Relaxed structures from a DFT study of the fcc Cu(111) / 3 Cl atoms per nm² / fcc Cu(111) junction

They can include metastable forms and reference structures, such as a clean host or a free molecule. Learned potentials proposed many of the starting structures, and made any amorphous part.

The stack (Cl2Cu117), relaxed in r2SCAN under constraints:
119
Lattice="8.7585 0 0 -4.3793 7.5851 0 0 0 32" pbc="T T F"
Cu 2.92 0 6.5
Cu 7.299 0 6.5
Cu 0.73 1.264 6.5
Cu 5.109 1.264 6.5
Cu -1.46 2.528 6.5
Cu 2.92 2.528 6.5
Cu 0.73 3.793 6.5
Cu 5.109 3.793 6.5
Cu -1.46 5.057 6.5
Cu 2.92 5.057 6.5
Cu -3.649 6.321 6.5
Cu 0.73 6.321 6.5
Cu 1.46 0 8.564
Cu 5.839 0 8.564
Cu -0.73 1.264 8.564
Cu 3.649 1.264 8.564
Cu 1.46 2.528 8.564
Cu 5.839 2.528 8.564
Cu -0.73 3.793 8.564
Cu 3.649 3.793 8.564
Cu -2.92 5.057 8.564
Cu 1.46 5.057 8.564
Cu -0.73 6.321 8.564
Cu 3.649 6.321 8.564
Cu 2.19 1.264 10.606
Cu 6.604 1.264 10.618
Cu 0.01 2.533 10.633
Cu 4.394 2.53 10.621
Cu -2.177 3.781 10.613
Cu 2.188 3.807 10.618
Cu -0.001 5.06 10.633
Cu 4.378 5.054 10.633
Cu -2.191 6.307 10.618
Cu 2.202 6.333 10.613
Cu -4.369 7.581 10.633
Cu 0.015 7.584 10.621
Cu 5.176 1.265 12.64
Cu 2.909 2.532 12.6
Cu -1.47 7.583 12.6
Cu 0.74 1.265 12.699
Cu -1.436 2.532 12.714
Cu 0.731 3.809 12.72
Cu 5.144 3.813 12.676
Cu -1.463 5.033 12.693
Cu 2.916 5.082 12.693
Cu 0.765 6.302 12.676
Cu 5.11 6.306 12.72
Cu 2.944 7.583 12.714
Cu 1.33 0.001 14.817
Cu 5.965 0 14.804
Cu -0.731 1.266 14.815
Cu 1.33 2.53 14.817
Cu 5.965 2.531 14.804
Cu -0.73 3.85 14.809
Cu -2.92 5.058 14.809
Cu 1.46 5.058 14.809
Cu 3.649 6.266 14.809
Cl 3.644 2.862 14.851
Cl -0.735 7.255 14.851
Cu 6.566 1.266 16.927
Cu -0.018 2.533 16.913
Cu -2.182 3.813 16.905
Cu 0.015 5.031 16.936
Cu 4.394 5.086 16.936
Cu 2.197 6.304 16.905
Cu 4.362 7.584 16.913
Cu 2.122 1.266 16.993
Cu 2.163 3.816 16.953
Cu -2.216 6.301 16.953
Cu 4.405 0 17.058
Cu 4.405 2.533 17.057
Cu 2.902 0.004 19.02
Cu 0.691 1.266 19.017
Cu 5.113 1.266 19.044
Cu 2.902 2.529 19.02
Cu 7.285 2.537 18.995
Cu 0.718 3.781 19.019
Cu 5.114 3.815 19.023
Cu -1.457 5.065 18.998
Cu 2.922 5.053 18.998
Cu 0.735 6.303 19.023
Cu 5.097 6.337 19.019
Cu 2.906 7.581 18.995
Cu 1.454 0.007 21.082
Cu 3.645 1.267 21.087
Cu 8.015 1.267 21.077
Cu 1.454 2.526 21.082
Cu 5.837 2.534 21.081
Cu -0.737 3.798 21.074
Cu 3.647 3.793 21.083
Cu -2.92 5.065 21.077
Cu 1.46 5.053 21.077
Cu -0.732 6.325 21.083
Cu 3.643 6.32 21.074
Cu 1.458 7.584 21.081
Cu 0 0.003 23.138
Cu 4.379 0.003 23.138
Cu 2.189 1.267 23.138
Cu 6.569 1.267 23.138
Cu 0 2.531 23.138
Cu 4.379 2.531 23.138
Cu -2.19 3.795 23.138
Cu 2.189 3.795 23.138
Cu 0 5.059 23.138
Cu 4.379 5.059 23.138
Cu -2.19 6.324 23.138
Cu 2.189 6.324 23.138
Cu 2.919 0.003 25.202
Cu 7.299 0.003 25.202
Cu 0.73 1.267 25.202
Cu 5.109 1.267 25.202
Cu -1.46 2.531 25.202
Cu 2.919 2.531 25.202
Cu 0.73 3.795 25.202
Cu 5.109 3.795 25.202
Cu -1.46 5.059 25.202
Cu 2.919 5.059 25.202
Cu -3.65 6.324 25.202
Cu 0.73 6.324 25.202

The stack (Cl2Cu117), relaxed in r2SCAN under constraints:
119
Lattice="8.7585 0 0 -4.3793 7.5851 0 0 0 32" pbc="T T F"
Cu 2.92 0 6.5
Cu 7.299 0 6.5
Cu 0.73 1.264 6.5
Cu 5.109 1.264 6.5
Cu -1.46 2.528 6.5
Cu 2.92 2.528 6.5
Cu 0.73 3.793 6.5
Cu 5.109 3.793 6.5
Cu -1.46 5.057 6.5
Cu 2.92 5.057 6.5
Cu -3.649 6.321 6.5
Cu 0.73 6.321 6.5
Cu 1.46 0 8.564
Cu 5.839 0 8.564
Cu -0.73 1.264 8.564
Cu 3.649 1.264 8.564
Cu 1.46 2.528 8.564
Cu 5.839 2.528 8.564
Cu -0.73 3.793 8.564
Cu 3.649 3.793 8.564
Cu -2.92 5.057 8.564
Cu 1.46 5.057 8.564
Cu -0.73 6.321 8.564
Cu 3.649 6.321 8.564
Cu 0.003 0.002 10.62
Cu 2.199 1.265 10.625
Cu 6.573 1.265 10.615
Cu 0.005 2.529 10.621
Cu 4.387 2.53 10.62
Cu -2.186 3.795 10.622
Cu 2.196 3.788 10.626
Cu 0.001 5.05 10.623
Cu 4.382 5.063 10.627
Cu -2.189 6.321 10.625
Cu 2.19 6.323 10.621
Cu 0.008 7.583 10.62
Cu 0.762 1.268 12.683
Cu 5.118 1.258 12.684
Cu -1.445 2.536 12.668
Cu 2.941 2.537 12.702
Cu 0.743 3.787 12.703
Cu 5.11 3.814 12.681
Cu -1.455 5.056 12.702
Cu 2.917 5.059 12.677
Cu -3.637 6.334 12.702
Cu 0.727 6.298 12.683
Cu -1.441 7.576 12.678
Cu 2.927 7.582 12.683
Cu -0.7 1.292 14.66
Cu 3.628 1.252 14.736
Cu 5.859 2.562 14.659
Cu 3.663 6.291 14.735
Cu 1.44 7.536 14.706
Cu 1.498 0.005 14.768
Cu 1.495 2.532 14.795
Cu -0.718 3.799 14.77
Cu 3.646 3.822 14.766
Cu 1.467 5.048 14.782
Cu -2.92 5.082 14.794
Cu -0.728 6.315 14.782
Cl 7.935 0.478 16.865
Cu 2.209 1.268 16.886
Cl 5.197 2.059 16.863
Cu 0.091 2.659 16.889
Cu 2.253 3.781 16.888
Cu -2.11 3.93 16.887
Cu 0.016 5.072 16.887
Cu 4.384 5.071 16.888
Cu 2.143 6.229 16.888
Cu -2.22 6.364 16.888
Cu -0.044 7.494 16.89
Cu 1.495 0.005 19.003
Cu 3.63 1.255 19.033
Cu 1.494 2.532 18.977
Cu -0.717 3.797 18.999
Cu 3.649 3.819 19.004
Cu 1.469 5.049 18.991
Cu -2.92 5.081 18.976
Cu -0.728 6.318 18.992
Cu 3.665 6.293 19.032
Cu -0.702 1.289 19.095
Cu 5.86 2.558 19.093
Cu 1.442 7.541 19.059
Cu 0.751 1.268 21.081
Cu 5.11 1.261 21.077
Cu -1.453 2.536 21.091
Cu 2.931 2.536 21.067
Cu 0.734 3.788 21.065
Cu 5.106 3.811 21.081
Cu -1.462 5.057 21.065
Cu 2.912 5.059 21.088
Cu -3.643 6.333 21.066
Cu 0.721 6.3 21.082
Cu -1.449 7.577 21.088
Cu 2.92 7.581 21.077
Cu 4.374 0.001 23.134
Cu 8.753 0.001 23.134
Cu 2.184 1.265 23.134
Cu 6.563 1.265 23.134
Cu -0.006 2.529 23.134
Cu 4.374 2.529 23.134
Cu 2.184 3.793 23.134
Cu 6.563 3.793 23.134
Cu -0.006 5.057 23.134
Cu 4.374 5.057 23.134
Cu -2.195 6.322 23.134
Cu 2.184 6.322 23.134
Cu 1.454 0.001 25.199
Cu 5.833 0.001 25.199
Cu 3.644 1.265 25.199
Cu 8.023 1.265 25.199
Cu 1.454 2.529 25.199
Cu 5.833 2.529 25.199
Cu -0.736 3.793 25.199
Cu 3.644 3.793 25.199
Cu 1.454 5.057 25.199
Cu 5.833 5.057 25.199
Cu -0.736 6.322 25.199
Cu 3.644 6.322 25.199

The stack (Cl2Cu118), relaxed in r2SCAN under constraints:
120
Lattice="8.7585 0 0 -4.3793 7.5851 0 0 0 32" pbc="T T F"
Cu 2.92 0 6.5
Cu 7.299 0 6.5
Cu 0.73 1.264 6.5
Cu 5.109 1.264 6.5
Cu -1.46 2.528 6.5
Cu 2.92 2.528 6.5
Cu 0.73 3.793 6.5
Cu 5.109 3.793 6.5
Cu -1.46 5.057 6.5
Cu 2.92 5.057 6.5
Cu -3.649 6.321 6.5
Cu 0.73 6.321 6.5
Cu 1.46 0 8.564
Cu 5.839 0 8.564
Cu -0.73 1.264 8.564
Cu 3.649 1.264 8.564
Cu 1.46 2.528 8.564
Cu 5.839 2.528 8.564
Cu -0.73 3.793 8.564
Cu 3.649 3.793 8.564
Cu -2.92 5.057 8.564
Cu 1.46 5.057 8.564
Cu -0.73 6.321 8.564
Cu 3.649 6.321 8.564
Cu 4.383 -0.001 10.623
Cu 2.211 1.265 10.618
Cu 6.571 1.265 10.614
Cu 0.009 2.533 10.619
Cu 4.383 2.53 10.623
Cu -2.191 3.807 10.608
Cu 2.197 3.795 10.628
Cu 0.002 5.055 10.624
Cu 4.381 5.06 10.624
Cu -2.182 6.32 10.628
Cu 2.188 6.308 10.608
Cu -4.37 7.582 10.619
Cu 0.786 1.265 12.628
Cu -1.481 2.568 12.631
Cu 2.898 7.547 12.63
Cu 5.108 1.265 12.686
Cu 2.931 2.537 12.701
Cu 0.746 3.802 12.701
Cu 5.107 3.808 12.678
Cu -1.448 5.054 12.706
Cu 2.932 5.061 12.706
Cu -3.633 6.314 12.701
Cu 0.728 6.308 12.678
Cu -1.449 7.579 12.701
Cl -0.545 1.266 14.72
Cu 5.771 2.597 14.711
Cu 1.392 7.519 14.711
Cu 3.652 1.266 14.783
Cu 1.55 2.583 14.82
Cu -0.718 3.85 14.805
Cu 3.655 3.81 14.797
Cu -2.91 5.053 14.798
Cu 1.469 5.064 14.797
Cu -0.725 6.308 14.797
Cu 3.661 6.267 14.805
Cu -2.83 7.534 14.82
Cu 2.226 1.267 16.926
Cu 4.329 2.584 16.89
Cu 2.223 3.811 16.913
Cu -2.162 3.851 16.905
Cu 0.03 5.055 16.912
Cu 4.409 5.065 16.912
Cu -2.156 6.309 16.913
Cu 2.217 6.269 16.904
Cu -0.051 7.535 16.89
Cl 6.424 1.267 16.986
Cu 0.107 2.599 16.999
Cu -4.273 7.521 16.999
Cu 0.77 1.268 19.024
Cu 2.948 2.539 19.008
Cu 0.771 3.811 19.032
Cu 5.132 3.805 19.009
Cu -1.433 5.057 19.003
Cu 2.947 5.064 19.003
Cu -3.608 6.31 19.032
Cu 0.753 6.316 19.009
Cu -1.432 7.581 19.008
Cu 5.092 1.268 19.081
Cu -1.4 2.571 19.079
Cu 2.98 7.55 19.079
Cu 1.495 0.003 21.087
Cu 5.869 0.001 21.091
Cu -0.693 1.268 21.095
Cu 3.668 1.268 21.091
Cu 1.495 2.534 21.087
Cu 5.869 2.536 21.091
Cu -0.689 3.811 21.101
Cu 3.681 3.798 21.082
Cu -2.882 5.058 21.085
Cu 1.497 5.064 21.085
Cu -0.698 6.324 21.082
Cu 3.69 6.311 21.101
Cu 0.039 0.005 23.145
Cu 4.419 0.005 23.145
Cu 2.229 1.269 23.145
Cu 6.608 1.269 23.145
Cu 0.039 2.533 23.145
Cu 4.419 2.533 23.145
Cu -2.15 3.797 23.145
Cu 2.229 3.797 23.145
Cu 0.039 5.061 23.145
Cu 4.419 5.061 23.145
Cu -2.15 6.326 23.145
Cu 2.229 6.326 23.145
Cu 2.959 0.005 25.209
Cu 7.338 0.005 25.209
Cu 0.769 1.269 25.209
Cu 5.149 1.269 25.209
Cu -1.42 2.533 25.209
Cu 2.959 2.533 25.209
Cu 0.769 3.797 25.209
Cu 5.149 3.797 25.209
Cu -1.42 5.061 25.209
Cu 2.959 5.061 25.209
Cu -3.61 6.326 25.209
Cu 0.769 6.326 25.209

The stack (Cl2Cu117), relaxed in r2SCAN under constraints:
119
Lattice="8.7585 0 0 -4.3793 7.5851 0 0 0 32" pbc="T T F"
Cu 2.92 0 6.5
Cu 7.299 0 6.5
Cu 0.73 1.264 6.5
Cu 5.109 1.264 6.5
Cu -1.46 2.528 6.5
Cu 2.92 2.528 6.5
Cu 0.73 3.793 6.5
Cu 5.109 3.793 6.5
Cu -1.46 5.057 6.5
Cu 2.92 5.057 6.5
Cu -3.649 6.321 6.5
Cu 0.73 6.321 6.5
Cu 1.46 0 8.564
Cu 5.839 0 8.564
Cu -0.73 1.264 8.564
Cu 3.649 1.264 8.564
Cu 1.46 2.528 8.564
Cu 5.839 2.528 8.564
Cu -0.73 3.793 8.564
Cu 3.649 3.793 8.564
Cu -2.92 5.057 8.564
Cu 1.46 5.057 8.564
Cu -0.73 6.321 8.564
Cu 3.649 6.321 8.564
Cu 4.392 0.012 10.612
Cu 2.205 1.263 10.621
Cu 6.58 1.26 10.633
Cu 0.002 2.529 10.606
Cu 4.415 2.529 10.617
Cu -2.179 3.797 10.633
Cu 2.205 3.794 10.621
Cu 4.392 5.046 10.612
Cu -0.001 5.071 10.618
Cu -2.19 6.324 10.633
Cu 2.189 6.318 10.633
Cu 4.379 7.571 10.618
Cu 0.722 1.262 12.602
Cu 2.987 2.529 12.64
Cu 0.722 3.796 12.602
Cu 5.135 1.262 12.712
Cu -1.447 2.529 12.699
Cu 5.135 3.796 12.712
Cu -1.457 5.073 12.72
Cu 2.956 5.077 12.675
Cu 0.729 6.346 12.692
Cu 5.108 6.297 12.692
Cu -1.424 7.566 12.675
Cu 2.923 7.57 12.72
Cu 3.778 1.265 14.8
Cu 7.904 1.265 14.816
Cu 5.842 2.53 14.811
Cu -0.854 3.794 14.816
Cu 3.778 3.794 14.8
Cu -2.917 5.112 14.806
Cu -0.727 6.324 14.807
Cu 3.652 6.321 14.807
Cu 1.463 7.532 14.806
Cl 1.46 0.93 14.858
Cl 1.46 4.13 14.857
Cu 6.551 1.262 16.911
Cu 4.38 2.53 16.927
Cu 6.551 3.798 16.911
Cu 4.387 5.073 16.909
Cu -2.175 6.295 16.936
Cu 2.204 6.35 16.936
Cu 0.008 7.572 16.909
Cu -0.072 2.53 17.001
Cu -0.029 5.082 16.959
Cu 4.35 7.563 16.959
Cu 2.215 1.265 17.053
Cu 2.215 3.795 17.053
Cu 5.836 0.008 19.008
Cu 3.663 1.268 19.02
Cu 8.02 1.252 19.027
Cu 1.441 2.53 19.035
Cu 5.849 2.53 19.003
Cu -0.739 3.808 19.027
Cu 3.663 3.792 19.02
Cu 1.448 5.076 19.016
Cu 5.836 5.053 19.008
Cu -0.734 6.34 19.015
Cu 3.645 6.306 19.015
Cu -2.931 7.569 19.016
Cu 2.907 0.004 21.08
Cu 0.721 1.264 21.086
Cu 5.101 1.268 21.078
Cu 2.911 2.53 21.083
Cu 7.294 2.53 21.083
Cu 0.721 3.797 21.086
Cu 5.101 3.792 21.078
Cu -1.47 5.065 21.08
Cu 2.907 5.056 21.08
Cu 0.718 6.327 21.081
Cu 5.098 6.319 21.081
Cu 2.909 7.581 21.08
Cu 4.365 0.002 23.14
Cu 8.744 0.002 23.14
Cu 2.175 1.266 23.14
Cu 6.554 1.266 23.14
Cu -0.015 2.53 23.14
Cu 4.365 2.53 23.14
Cu 2.175 3.794 23.14
Cu 6.554 3.794 23.14
Cu -0.015 5.059 23.14
Cu 4.365 5.059 23.14
Cu -2.204 6.323 23.14
Cu 2.175 6.323 23.14
Cu 1.445 0.002 25.204
Cu 5.824 0.002 25.204
Cu 3.635 1.266 25.204
Cu 8.014 1.266 25.204
Cu 1.445 2.53 25.204
Cu 5.824 2.53 25.204
Cu -0.744 3.794 25.204
Cu 3.635 3.794 25.204
Cu 1.445 5.059 25.204
Cu 5.824 5.059 25.204
Cu -0.744 6.323 25.204
Cu 3.635 6.323 25.204

The stack (Cl2Cu117), relaxed in r2SCAN under constraints:
119
Lattice="8.7585 0 0 -4.3793 7.5851 0 0 0 32" pbc="T T F"
Cu 2.92 0 6.5
Cu 7.299 0 6.5
Cu 0.73 1.264 6.5
Cu 5.109 1.264 6.5
Cu -1.46 2.528 6.5
Cu 2.92 2.528 6.5
Cu 0.73 3.793 6.5
Cu 5.109 3.793 6.5
Cu -1.46 5.057 6.5
Cu 2.92 5.057 6.5
Cu -3.649 6.321 6.5
Cu 0.73 6.321 6.5
Cu 1.46 0 8.564
Cu 5.839 0 8.564
Cu -0.73 1.264 8.564
Cu 3.649 1.264 8.564
Cu 1.46 2.528 8.564
Cu 5.839 2.528 8.564
Cu -0.73 3.793 8.564
Cu 3.649 3.793 8.564
Cu -2.92 5.057 8.564
Cu 1.46 5.057 8.564
Cu -0.73 6.321 8.564
Cu 3.649 6.321 8.564
Cu 4.393 0 10.621
Cu 2.192 1.264 10.611
Cu 6.604 1.264 10.615
Cu 0.012 2.532 10.632
Cu 4.393 2.529 10.621
Cu -2.175 3.783 10.61
Cu 2.189 3.806 10.62
Cu 0 5.059 10.631
Cu 4.379 5.055 10.631
Cu -2.191 6.308 10.62
Cu 2.204 6.331 10.61
Cu -4.367 7.582 10.632
Cu 5.176 1.265 12.638
Cu 2.91 2.533 12.611
Cu -1.469 7.582 12.611
Cu 0.74 1.265 12.698
Cu -1.436 2.532 12.707
Cu 0.731 3.812 12.72
Cu 5.15 3.812 12.664
Cu -1.459 5.036 12.694
Cu 2.92 5.079 12.694
Cu 0.77 6.303 12.664
Cu 5.11 6.303 12.72
Cu 2.943 7.582 12.707
Cu 5.953 0.003 14.806
Cu 8.02 1.266 14.811
Cu 1.315 2.534 14.811
Cu 5.953 2.528 14.806
Cu -0.736 3.846 14.807
Cu 5.841 5.05 14.807
Cu 1.461 5.066 14.807
Cu 3.643 6.27 14.807
Cu -3.064 7.582 14.811
Cl 3.658 2.859 14.854
Cl -0.721 7.258 14.854
Cu 0.73 1.266 16.93
Cu -1.44 2.535 16.915
Cu 0.724 3.814 16.91
Cu -1.469 5.036 16.935
Cu 2.911 5.082 16.935
Cu 5.103 6.303 16.91
Cu 2.939 7.583 16.916
Cu 2.896 0 17.044
Cu 5.185 1.266 17.003
Cu 2.896 2.533 17.044
Cu 5.147 3.816 16.97
Cu 0.768 6.302 16.97
Cu 1.45 0.004 19.017
Cu 3.67 1.266 19.029
Cu 8.024 1.266 19.005
Cu 1.45 2.529 19.017
Cu 5.852 2.542 19.031
Cu -0.723 3.79 19.008
Cu 3.664 3.81 19.015
Cu 1.469 5.042 19.019
Cu -2.91 5.076 19.018
Cu -0.715 6.308 19.015
Cu 3.656 6.328 19.008
Cu 1.473 7.576 19.031
Cu 0.012 0.005 21.079
Cu 4.391 0.001 21.087
Cu 2.201 1.267 21.081
Cu 6.578 1.267 21.085
Cu 0.012 2.529 21.079
Cu 4.391 2.533 21.087
Cu -2.175 3.801 21.081
Cu 2.205 3.792 21.081
Cu 0.015 5.056 21.083
Cu 4.394 5.062 21.083
Cu -2.174 6.327 21.082
Cu 2.204 6.318 21.081
Cu 2.937 0.003 23.141
Cu 7.316 0.003 23.141
Cu 0.748 1.267 23.141
Cu 5.127 1.267 23.141
Cu -1.442 2.531 23.141
Cu 2.937 2.531 23.141
Cu 0.748 3.796 23.141
Cu 5.127 3.796 23.141
Cu -1.442 5.06 23.141
Cu 2.937 5.06 23.141
Cu -3.632 6.324 23.141
Cu 0.748 6.324 23.141
Cu 1.477 0.003 25.205
Cu 5.857 0.003 25.205
Cu -0.712 1.267 25.205
Cu 3.667 1.267 25.205
Cu 1.477 2.531 25.205
Cu 5.857 2.531 25.205
Cu -0.712 3.796 25.205
Cu 3.667 3.796 25.205
Cu -2.902 5.06 25.205
Cu 1.477 5.06 25.205
Cu -0.712 6.324 25.205
Cu 3.667 6.324 25.205

The stack (Cl2Cu117), relaxed in r2SCAN under constraints:
119
Lattice="8.7585 0 0 -4.3793 7.5851 0 0 0 32" pbc="T T F"
Cu 2.92 0 6.5
Cu 7.299 0 6.5
Cu 0.73 1.264 6.5
Cu 5.109 1.264 6.5
Cu -1.46 2.528 6.5
Cu 2.92 2.528 6.5
Cu 0.73 3.793 6.5
Cu 5.109 3.793 6.5
Cu -1.46 5.057 6.5
Cu 2.92 5.057 6.5
Cu -3.649 6.321 6.5
Cu 0.73 6.321 6.5
Cu 1.46 0 8.564
Cu 5.839 0 8.564
Cu -0.73 1.264 8.564
Cu 3.649 1.264 8.564
Cu 1.46 2.528 8.564
Cu 5.839 2.528 8.564
Cu -0.73 3.793 8.564
Cu 3.649 3.793 8.564
Cu -2.92 5.057 8.564
Cu 1.46 5.057 8.564
Cu -0.73 6.321 8.564
Cu 3.649 6.321 8.564
Cu 4.401 0.001 10.621
Cu 2.189 1.264 10.614
Cu 6.588 1.264 10.63
Cu 0.005 2.54 10.611
Cu 4.401 2.528 10.621
Cu -2.18 3.786 10.624
Cu 2.194 3.807 10.626
Cu 4.39 5.043 10.618
Cu 0.01 5.071 10.618
Cu -2.186 6.307 10.627
Cu 2.2 6.328 10.624
Cu 4.384 7.574 10.611
Cu 0.69 1.265 12.634
Cu 2.96 2.53 12.606
Cu -1.419 7.584 12.606
Cu 5.131 1.265 12.701
Cu -1.454 2.532 12.716
Cu 0.725 3.811 12.674
Cu 5.14 3.809 12.718
Cu -1.423 5.031 12.694
Cu 2.956 5.083 12.694
Cu 0.761 6.306 12.718
Cu 5.104 6.304 12.674
Cu 2.925 7.583 12.716
Cu 4.533 0.002 14.82
Cu 8.661 0.002 14.807
Cu 6.596 1.265 14.818
Cu -0.098 2.529 14.807
Cu 4.533 2.529 14.82
Cl 2.22 2.871 14.85
Cu -2.163 3.847 14.812
Cu 0.028 5.057 14.812
Cu 4.407 5.059 14.812
Cu 2.216 6.268 14.812
Cl -2.159 7.243 14.85
Cu -0.703 1.266 16.931
Cu 5.883 2.534 16.915
Cu -0.711 3.809 16.912
Cu 5.852 5.031 16.939
Cu 1.472 5.086 16.939
Cu 3.669 6.308 16.912
Cu 1.504 7.584 16.915
Cu 3.747 1.266 17.003
Cu 3.705 3.817 16.962
Cu -0.674 6.3 16.962
Cu 1.462 0.002 17.051
Cu 1.462 2.531 17.051
Cu 0.013 0.004 19.022
Cu 2.234 1.266 19.035
Cu 6.586 1.266 19.005
Cu 0.013 2.528 19.022
Cu 4.414 2.544 19.03
Cu -2.161 3.789 19.011
Cu 2.227 3.812 19.017
Cu 0.03 5.043 19.018
Cu 4.409 5.075 19.018
Cu -2.152 6.306 19.017
Cu 2.218 6.329 19.011
Cu 0.035 7.574 19.03
Cu 2.953 0 21.088
Cu 7.332 0.005 21.081
Cu 0.764 1.267 21.085
Cu 5.139 1.267 21.086
Cu -1.427 2.528 21.081
Cu 2.953 2.533 21.088
Cu 0.767 3.792 21.083
Cu 5.145 3.801 21.083
Cu -1.424 5.056 21.084
Cu 2.956 5.063 21.084
Cu -3.612 6.326 21.083
Cu 0.765 6.317 21.083
Cu 1.499 0.003 23.142
Cu 5.878 0.003 23.142
Cu -0.691 1.267 23.142
Cu 3.688 1.267 23.142
Cu 1.499 2.531 23.142
Cu 5.878 2.531 23.142
Cu -0.691 3.795 23.142
Cu 3.688 3.795 23.142
Cu -2.88 5.059 23.142
Cu 1.499 5.059 23.142
Cu -0.691 6.324 23.142
Cu 3.688 6.324 23.142
Cu 0.039 0.003 25.206
Cu 4.418 0.003 25.206
Cu 2.229 1.267 25.206
Cu 6.608 1.267 25.206
Cu 0.039 2.531 25.206
Cu 4.418 2.531 25.206
Cu -2.151 3.795 25.206
Cu 2.229 3.795 25.206
Cu 0.039 5.059 25.206
Cu 4.418 5.059 25.206
Cu -2.151 6.324 25.206
Cu 2.229 6.324 25.206

The stack (Cl2Cu118), relaxed in r2SCAN under constraints:
120
Lattice="8.7585 0 0 -4.3793 7.5851 0 0 0 32" pbc="T T F"
Cu 2.92 0 6.5
Cu 7.299 0 6.5
Cu 0.73 1.264 6.5
Cu 5.109 1.264 6.5
Cu -1.46 2.528 6.5
Cu 2.92 2.528 6.5
Cu 0.73 3.793 6.5
Cu 5.109 3.793 6.5
Cu -1.46 5.057 6.5
Cu 2.92 5.057 6.5
Cu -3.649 6.321 6.5
Cu 0.73 6.321 6.5
Cu 1.46 0 8.564
Cu 5.839 0 8.564
Cu -0.73 1.264 8.564
Cu 3.649 1.264 8.564
Cu 1.46 2.528 8.564
Cu 5.839 2.528 8.564
Cu -0.73 3.793 8.564
Cu 3.649 3.793 8.564
Cu -2.92 5.057 8.564
Cu 1.46 5.057 8.564
Cu -0.73 6.321 8.564
Cu 3.649 6.321 8.564
Cu 2.218 1.265 10.614
Cu 6.573 1.265 10.615
Cu 0.011 2.535 10.612
Cu 4.388 2.531 10.627
Cu -2.189 3.809 10.61
Cu 2.2 3.791 10.63
Cu 0.004 5.055 10.626
Cu 4.383 5.059 10.626
Cu -2.18 6.324 10.63
Cu 2.19 6.306 10.61
Cu -4.369 7.579 10.612
Cu 0.008 7.584 10.627
Cu 0.812 1.265 12.6
Cu -1.485 2.584 12.624
Cu 2.894 7.531 12.624
Cu 5.109 1.265 12.694
Cu 2.939 2.536 12.711
Cu 0.754 3.807 12.7
Cu 5.112 3.807 12.686
Cu -1.44 5.061 12.709
Cu 2.939 5.055 12.709
Cu -3.625 6.308 12.7
Cu 0.733 6.309 12.686
Cu -1.441 7.58 12.711
Cl -0.556 1.266 14.539
Cu 5.772 2.595 14.738
Cu 1.393 7.522 14.738
Cu 3.671 1.266 14.807
Cu 1.549 2.573 14.831
Cu 3.662 3.805 14.804
Cu -0.714 3.855 14.812
Cu -2.904 5.059 14.797
Cu 1.475 5.059 14.797
Cu -0.717 6.312 14.804
Cu 3.665 6.262 14.812
Cu -2.83 7.544 14.83
Cu 2.246 1.267 16.933
Cu 4.367 2.566 16.904
Cu 2.236 3.806 16.917
Cu -2.158 3.855 16.909
Cu 0.037 5.062 16.915
Cu 4.416 5.058 16.915
Cu -2.143 6.314 16.917
Cu 2.221 6.264 16.909
Cu -0.012 7.554 16.904
Cl 6.703 1.268 17
Cu 0.133 2.603 16.995
Cu -4.247 7.517 16.995
Cu 1.528 0.002 19.034
Cu 3.705 1.268 19.014
Cu 1.528 2.534 19.034
Cu -0.686 3.816 19.033
Cu 3.702 3.794 19.009
Cu -2.869 5.066 19.014
Cu 1.51 5.055 19.013
Cu -0.677 6.327 19.009
Cu 3.694 6.305 19.032
Cu -0.624 1.268 19.104
Cu 5.866 2.574 19.078
Cu 1.487 7.548 19.078
Cu 2.966 0.004 21.089
Cu 0.791 1.269 21.111
Cu 5.153 1.268 21.097
Cu -1.415 2.539 21.1
Cu 2.966 2.533 21.089
Cu 0.774 3.796 21.09
Cu 5.147 3.809 21.102
Cu -1.418 5.068 21.09
Cu 2.961 5.054 21.09
Cu -3.605 6.326 21.09
Cu 0.767 6.314 21.102
Cu 2.964 7.583 21.1
Cu 0.032 0.005 23.151
Cu 4.411 0.005 23.151
Cu 2.221 1.269 23.151
Cu 6.601 1.269 23.151
Cu 0.032 2.533 23.151
Cu 4.411 2.533 23.151
Cu -2.158 3.797 23.151
Cu 2.221 3.797 23.151
Cu 0.032 5.062 23.151
Cu 4.411 5.062 23.151
Cu -2.158 6.326 23.151
Cu 2.221 6.326 23.151
Cu 1.492 0.005 25.216
Cu 5.871 0.005 25.216
Cu -0.698 1.269 25.216
Cu 3.681 1.269 25.216
Cu 1.492 2.533 25.216
Cu 5.871 2.533 25.216
Cu -0.698 3.797 25.216
Cu 3.681 3.797 25.216
Cu -2.888 5.062 25.216
Cu 1.492 5.062 25.216
Cu -0.698 6.326 25.216
Cu 3.681 6.326 25.216
